Relaxed point defects in Sr4Ru3O10 (Cmce)

Each is one defect in a periodic cell, named by the atoms that it adds and removes. Nearby atoms may have rearranged, and its site needn't be the most stable one. Unless it was free, the lattice is the bulk crystal's, which may come from another functional.

One O vacancy (O79Ru24Sr32, net moment 48 μB), relaxed in r2SCAN:
135
Lattice="0 0 11.0188 0 11.0184 -16.5281 -14.3544 -24.7915 33.0563" pbc="T T T"
O 0.001 9.903 -12.641
Ru 0.001 11.016 -11.007
O -0.001 9.367 -9.891
Sr -1.99 5.498 -8.262
Ru 0.001 8.249 -8.267
O 0 9.81 -7.129
O -3.919 3.935 -6.695
O -1.967 5.504 -5.498
Ru 0 5.476 -5.509
O -0.001 6.656 -3.913
Ru -4.021 2.755 -2.761
O -1.971 2.76 -2.753
Sr -2.011 5.525 -2.769
Ru 0 2.764 -2.739
Ru 0.001 8.268 -2.74
O -0.003 4.438 -1.694
O -3.969 1.189 -1.564
O -4.017 3.954 -1.2
O 0 1.674 -1.073
O -0.001 7.138 -1.103
O -6.033 -0.047 -0.049
Ru -4.015 0.009 0.009
Sr -2.067 2.78 -0.019
O -1.977 5.499 -0.012
Ru 0 5.485 -0.018
O -1.959 0.117 0.13
O -4.117 1.575 1.184
O -3.989 -1.176 1.574
O -1.966 2.635 2.652
Ru 0.001 2.69 2.678
Ru -4.02 2.751 2.749
O -6.038 -2.744 2.751
Sr -5.854 0.014 2.751
Sr -2.028 -0.035 2.804
O -3.997 1.185 3.943
O 0.001 4.383 3.858
O -3.977 -1.568 4.326
O 0 1.564 4.33
Sr -1.999 -2.769 5.517
Sr -5.854 -2.744 5.505
O -6.036 -0.007 5.513
Ru -4.02 0.001 5.519
O -1.971 0.002 5.526
Sr -1.982 2.724 5.5
O -4.007 -3.932 6.696
O -3.99 1.577 6.69
O -3.972 -1.175 7.094
O -1.966 -2.798 8.239
O -8.328 -5.481 8.288
Sr -5.853 -5.508 8.26
Ru -4.007 -2.751 8.271
O -6.022 -2.727 8.285
Sr -5.847 0.011 8.259
Sr -1.976 -0.014 8.299
O -10.373 -7.084 9.443
O -3.985 -4.331 9.442
O -3.89 -1.571 9.843
Ru -10.344 -8.265 11.013
O -8.327 -8.273 11.003
Sr -5.847 -8.249 11.001
Sr -8.512 -5.49 11.001
O -6.028 -5.523 11.001
Ru -4.01 -5.512 11.013
Sr -5.834 -2.743 10.996
Sr -1.945 -2.737 11.04
O -3.985 -3.935 12.195
O -10.361 -9.445 12.584
O -3.997 -6.691 12.585
O -12.383 -11.011 13.781
Ru -10.333 -11.018 13.767
Sr -8.504 -8.259 13.759
O -6.041 -8.268 13.77
O -8.315 -5.503 13.772
Sr -5.854 -5.503 13.764
Ru -4.022 -2.752 13.77
O -1.971 -2.759 13.777
O -10.357 -7.077 14.957
O -3.999 -4.321 14.957
O -10.333 -9.822 15.329
Sr -12.284 -10.995 16.51
Sr -8.472 -11.004 16.498
Ru -10.331 -8.259 16.528
O -8.316 -8.26 16.535
Sr -5.875 -8.234 16.507
Sr -8.506 -5.495 16.525
O -6.045 -5.504 16.535
Ru -4.026 -5.502 16.528
O -10.234 -12.199 17.713
O -10.383 -9.451 18.093
O -3.976 -6.695 18.093
O -12.386 -11.14 19.183
Sr -12.322 -13.809 19.331
Sr -8.496 -13.762 19.27
Ru -10.332 -11.023 19.276
O -8.311 -10.967 19.32
Sr -8.505 -8.26 19.281
O -6.041 -8.212 19.324
O -10.352 -12.589 20.47
O -10.378 -15.341 20.855
O -10.434 -9.837 20.851
Sr -12.356 -16.542 22.046
Ru -10.333 -13.772 22.047
O -8.318 -13.778 22.043
Sr -12.372 -11.048 22.027
Sr -8.51 -11.004 22.025
O -12.381 -13.774 22.055
O -10.369 -12.196 23.218
O -10.373 -14.946 23.624
O -14.352 -18.193 23.656
O -12.386 -16.563 24.766
Ru -10.345 -16.523 24.8
Sr -12.374 -13.788 24.828
Sr -8.497 -13.762 24.798
O -8.315 -11.022 24.783
O -10.378 -12.585 25.982
O -14.352 -17.676 26.412
O -10.457 -15.345 26.372
O -8.308 -13.821 27.501
O -12.387 -19.287 27.56
Sr -12.405 -16.509 27.568
Ru -10.332 -13.765 27.556
O -12.39 -13.657 27.674
O -14.353 -20.96 28.636
O -10.366 -17.707 28.722
O -14.352 -15.289 28.768
O -10.362 -14.951 29.121
Sr -12.347 -19.268 30.288
O -12.382 -16.534 30.304
Ru -10.332 -16.527 30.298
O -12.379 -19.295 33.039
Ru -14.352 -24.659 33.19
O -14.353 -20.961 34.124
O -10.35 -17.706 34.244
Sr -12.364 -19.293 35.814
O -14.352 -23.691 40.226
